Relaxed crystal structures

YBS3 (Pna21), relaxed in r2SCAN:
{"group": "Pna2_1", "cell": {"a": 7.163, "b": 6.166, "c": 8.72}, "sites": [["Y", "4a", 0.3778, 0.0519, 0], ["B", "4a", 0.3586, 0.6026, 0.1676], ["S", "4a", 0.5093, 0.6302, 0.0036], ["S", "4a", 0.2088, 0.3655, 0.1946], ["S", "4a", 0.3255, 0.8257, 0.3025]]}

PtBS3 (R-3), relaxed in r2SCAN:
{"group": "R-3", "cell": {"a": 5.709, "c": 18.776}, "sites": [["Pt", "6c", 0, 0, 0.3337], ["B", "6c", 0, 0, 0.0445], ["S", "18f", 0.3268, 0.0012, 0.0759]]}

IrBS3 (C2/m), relaxed in r2SCAN:
{"group": "C2/m", "cell": {"a": 5.94, "b": 9.758, "c": 5.594, "beta": 111.45}, "sites": [["Ir", "4g", 0, 0.3357, 0], ["B", "4i", 0.1254, 0, 0.3199], ["S", "4i", 0.7797, 0, 0.2789], ["S", "8j", 0.2593, 0.1692, 0.2557]]}

IrBS3 (R-3), relaxed in r2SCAN:
{"group": "R-3", "cell": {"a": 5.764, "c": 17.362}, "sites": [["Ir", "6c", 0, 0, 0.3334], ["B", "6c", 0, 0, 0.0535], ["S", "18f", 0.3229, -0.0001, 0.0771]]}

Zn2P2S6 (R-3), relaxed in r2SCAN:
{"group": "R-3", "cell": {"a": 5.973, "c": 20.152}, "sites": [["Zn", "6c", 0, 0, 0.3332], ["P", "6c", 0, 0, 0.0545], ["S", "18f", 0.3295, -0.0003, 0.0793]]}

GaBS3 (Cc), relaxed in r2SCAN:
{"group": "Cc", "cell": {"a": 10.49, "b": 5.964, "c": 6.512, "beta": 120.16}, "sites": [["Ga", "4a", 0.993, 0.9336, 0.98], ["B", "4a", 0.3277, 0.9185, -0.0047], ["S", "4a", 0.152, 0.8995, 0.3858], ["S", "4a", 0.4434, 0.9415, 0.3617], ["S", "4a", 0.7886, 0.8794, 0.4011]]}

CuBS3 (Cc), relaxed in r2SCAN:
{"group": "Cc", "cell": {"a": 6.323, "b": 9.644, "c": 5.847, "beta": 112.37}, "sites": [["Cu", "4a", 0.763, 0.9069, 0.508], ["B", "4a", 0.2734, 0.9733, 1.043], ["S", "4a", 0.0893, 0.9497, 0.2282], ["S", "4a", 0.422, 0.8076, 0.9993], ["S", "4a", 0.5413, 0.9155, 0.7443]]}

BeGeS3 (P21), relaxed in r2SCAN:
{"group": "P2_1", "cell": {"a": 7.195, "b": 5.849, "c": 9.301, "beta": 99.31}, "sites": [["Ge", "2a", 0.7087, 0, 0.2877], ["Ge", "2a", 0.8635, 0.0117, 0.9459], ["Be", "2a", 0.0217, 0.0018, 0.6087], ["Be", "2a", 0.5228, 0.001, 0.6079], ["S", "2a", 0.7063, 0.383, 0.2938], ["S", "2a", 0.2051, 0.3863, 0.2837], ["S", "2a", 0.8554, 0.3923, 0.9514], ["S", "2a", 0.3648, 0.3787, 0.9409], ["S", "2a", 0.0156, 0.3682, 0.6035], ["S", "2a", 0.5241, 0.3672, 0.6057]]}

YBS3 (P21/c), relaxed in r2SCAN:
{"group": "P2_1/n", "cell": {"a": 6.258, "b": 7.134, "c": 8.678, "beta": 92.64}, "sites": [["Y", "4e", 0.0449, 0.3721, 0.7473], ["B", "4e", 0.6035, 0.3479, 0.9064], ["S", "4e", 0.629, 0.5043, 0.7451], ["S", "4e", 0.3702, 0.1972, 0.9322], ["S", "4e", 0.8234, 0.3145, 0.0477]]}

YBS3 (R-3c), relaxed in r2SCAN:
{"group": "R-3c", "cell": {"a": 6.178, "c": 20.012}, "sites": [["Y", "6b", 0, 0, 0], ["B", "6a", 0, 0, 0.25], ["S", "18e", 0.2941, 0, 0.25]]}
